Relaxed surfaces of Ni7B3 (P63mc)

Miller indices refer to the conventional cell with roughly a = 6.9 Å, c = 4.3 Å. A slab's termination, or an adsorbate's site, needn't be the most stable one. Unless it was free, the lattice is the bulk crystal's, which may come from another functional.

A (10-12) slab (30 B and 70 Ni atoms), relaxed in r2SCAN with the first 49 atoms held:
100
Lattice="6.9146 0 0 0 12.7317 0 0 0 24.1578" pbc="T T F"
Ni 0 8.886 5.869
Ni 3.457 1.305 6.145
B 0 4.688 6.397
B 1.47 9.912 6.623
B 5.445 9.912 6.623
Ni 3.457 9.974 6.578
Ni 1.196 3.049 6.745
Ni 5.719 3.049 6.745
Ni 0 6.565 6.695
Ni 2.152 11.995 6.823
Ni 4.762 11.995 6.823
Ni 2.088 5.27 6.973
Ni 4.827 5.27 6.973
Ni 2.128 7.964 7.103
Ni 4.787 7.964 7.103
Ni 0 0.826 7.336
B 1.952 1.262 7.326
B 4.962 1.262 7.326
Ni 0 10.99 7.308
Ni 3.457 3.127 7.717
B 3.457 6.581 7.668
Ni 0 8.573 8.147
B 3.457 11.539 8.232
Ni 0 4.414 8.369
Ni 3.457 0.762 8.621
B 1.976 4.119 8.607
B 4.939 4.119 8.607
Ni 2.12 10.042 8.562
Ni 4.794 10.042 8.562
Ni 1.274 6.452 8.877
Ni 5.641 6.452 8.877
Ni 1.284 2.243 8.988
Ni 5.631 2.243 8.988
Ni 1.274 12.324 9.055
Ni 5.641 12.324 9.055
Ni 3.457 7.911 9.24
Ni 3.457 5.263 9.296
B 1.497 8.356 9.439
B 5.417 8.356 9.439
B 0 0.925 9.823
Ni 0 10.249 9.803
Ni 3.457 2.895 10.16
B 0 5.916 10.319
Ni 3.457 11.433 10.266
Ni 1.284 4.37 10.517
Ni 5.631 4.37 10.517
Ni 0 7.874 10.651
B 1.497 11.218 10.703
B 5.417 11.218 10.703
Ni 2.184 0.814 10.893
Ni 4.73 0.814 10.893
Ni 2.177 6.692 11.078
Ni 4.737 6.692 11.078
Ni 2.148 9.321 11.054
Ni 4.767 9.321 11.054
Ni 0 2.269 11.316
Ni 0 12.37 11.342
B 1.965 2.718 11.439
B 4.95 2.718 11.439
B 3.457 8.013 11.83
Ni 3.457 4.635 11.85
Ni 0 10.027 12.213
B 3.457 0.249 12.315
Ni 0 5.758 12.253
Ni 2.157 11.446 12.529
Ni 4.758 11.446 12.529
Ni 3.457 2.23 12.674
B 1.954 5.634 12.75
B 4.961 5.634 12.75
Ni 1.338 3.718 13.04
Ni 5.577 3.718 13.04
Ni 1.233 7.862 12.968
Ni 5.682 7.862 12.968
Ni 1.312 1.014 13.101
Ni 5.602 1.014 13.101
Ni 3.457 9.335 13.313
Ni 3.457 6.759 13.389
B 1.495 9.797 13.511
B 5.42 9.797 13.511
B 0 2.354 13.72
Ni 0 11.699 14.069
Ni 3.457 0.139 14.29
Ni 3.457 4.463 14.297
Ni 1.261 5.842 14.564
Ni 5.654 5.842 14.564
B 0 7.415 14.624
Ni 0 9.351 14.7
B 1.566 0.017 14.816
B 5.349 0.017 14.816
Ni 2.199 2.235 14.946
Ni 4.716 2.235 14.946
Ni 2.18 10.829 15.016
Ni 4.735 10.829 15.016
Ni 2.113 8.234 15.103
Ni 4.802 8.234 15.103
Ni 0 1.1 15.23
Ni 0 3.611 15.207
B 1.852 4.089 15.212
B 5.063 4.089 15.212
B 3.457 9.477 15.575
